Relaxed structures from a DFT study of a free-standing 1.98 nm diameter [110] nanowire of Al (Fm-3m); 55 atoms per repeat

They can include metastable forms, forms that only their symmetry keeps from distorting, and reference structures, such as a clean host or a free molecule. Many lattices were held, and may come from another functional.

A wire (55 Al atoms), relaxed in PBEsol:
55
Lattice="2.8202 0 0 0 30.8 0 0 -15.4 26.6736" pbc="T F F"
Al 1.41 10.46 4.834
Al 1.41 5.613 4.908
Al 0 8.029 4.856
Al 0 3.197 5.014
Al 0 12.93 5.016
Al 0 1.519 7.244
Al 0 6.47 7.228
Al 1.41 8.921 7.176
Al 0 11.344 7.218
Al 1.41 4.018 7.31
Al 1.41 13.887 7.28
Al 0 -0.104 9.54
Al 1.41 7.294 9.529
Al 0 9.731 9.505
Al 1.41 12.194 9.516
Al 1.41 2.369 9.567
Al 0 4.835 9.588
Al 0 14.701 9.58
Al 0 8.094 11.846
Al 1.41 10.53 11.823
Al 0 12.974 11.823
Al 0 -1.648 11.866
Al 1.41 0.791 11.874
Al 0 3.211 11.885
Al 1.41 5.654 11.89
Al 1.41 15.453 11.877
Al 1.41 -0.942 14.179
Al 0 1.53 14.214
Al 1.41 3.975 14.224
Al 0 6.426 14.205
Al 1.41 8.867 14.162
Al 0 11.308 14.152
Al 1.41 13.75 14.159
Al 0 16.229 14.187
Al 0 -0.186 16.474
Al 1.41 2.299 16.542
Al 0 4.764 16.529
Al 1.41 7.216 16.509
Al 0 9.671 16.467
Al 1.41 12.133 16.472
Al 0 14.564 16.483
Al 1.41 17 16.483
Al 1.41 0.603 18.773
Al 0 3.145 18.812
Al 1.41 5.595 18.847
Al 0 8.031 18.813
Al 1.41 10.491 18.766
Al 0 12.954 18.759
Al 1.41 15.451 18.817
Al 0 1.598 21.041
Al 1.41 8.907 21.133
Al 0 11.344 21.095
Al 1.41 13.767 21.055
Al 1.41 4.051 21.189
Al 0 6.492 21.189

A wire (55 Al atoms), relaxed in r2SCAN:
55
Lattice="2.8202 0 0 0 30.8 0 0 -15.4 26.6736" pbc="T F F"
Al 0 8.038 4.919
Al 1.41 10.43 4.915
Al 1.41 5.651 4.977
Al 0 3.249 5.069
Al 0 12.862 5.071
Al 1.41 8.91 7.246
Al 0 1.632 7.318
Al 0 6.503 7.292
Al 0 11.307 7.281
Al 1.41 13.804 7.329
Al 1.41 4.084 7.365
Al 0 0.004 9.621
Al 1.41 2.444 9.619
Al 0 4.884 9.627
Al 1.41 7.307 9.579
Al 0 9.716 9.55
Al 1.41 12.151 9.561
Al 0 14.633 9.59
Al 1.41 10.505 11.845
Al 0 12.941 11.825
Al 0 -1.578 11.895
Al 1.41 0.866 11.918
Al 0 3.264 11.918
Al 1.41 5.691 11.916
Al 0 8.093 11.865
Al 1.41 15.398 11.86
Al 0 11.27 14.124
Al 1.41 13.697 14.128
Al 0 16.155 14.139
Al 1.41 -0.864 14.191
Al 0 1.602 14.224
Al 1.41 4.026 14.22
Al 0 6.444 14.198
Al 1.41 8.858 14.156
Al 0 9.632 16.441
Al 1.41 12.076 16.431
Al 0 14.481 16.429
Al 1.41 16.897 16.42
Al 0 -0.125 16.462
Al 1.41 2.36 16.509
Al 0 4.802 16.499
Al 1.41 7.228 16.479
Al 1.41 0.668 18.718
Al 1.41 10.446 18.727
Al 0 12.876 18.699
Al 1.41 15.348 18.745
Al 0 3.192 18.757
Al 1.41 5.623 18.791
Al 0 8.022 18.782
Al 0 1.627 20.959
Al 0 11.275 21.041
Al 1.41 13.673 20.981
Al 1.41 4.07 21.093
Al 0 6.478 21.121
Al 1.41 8.873 21.087
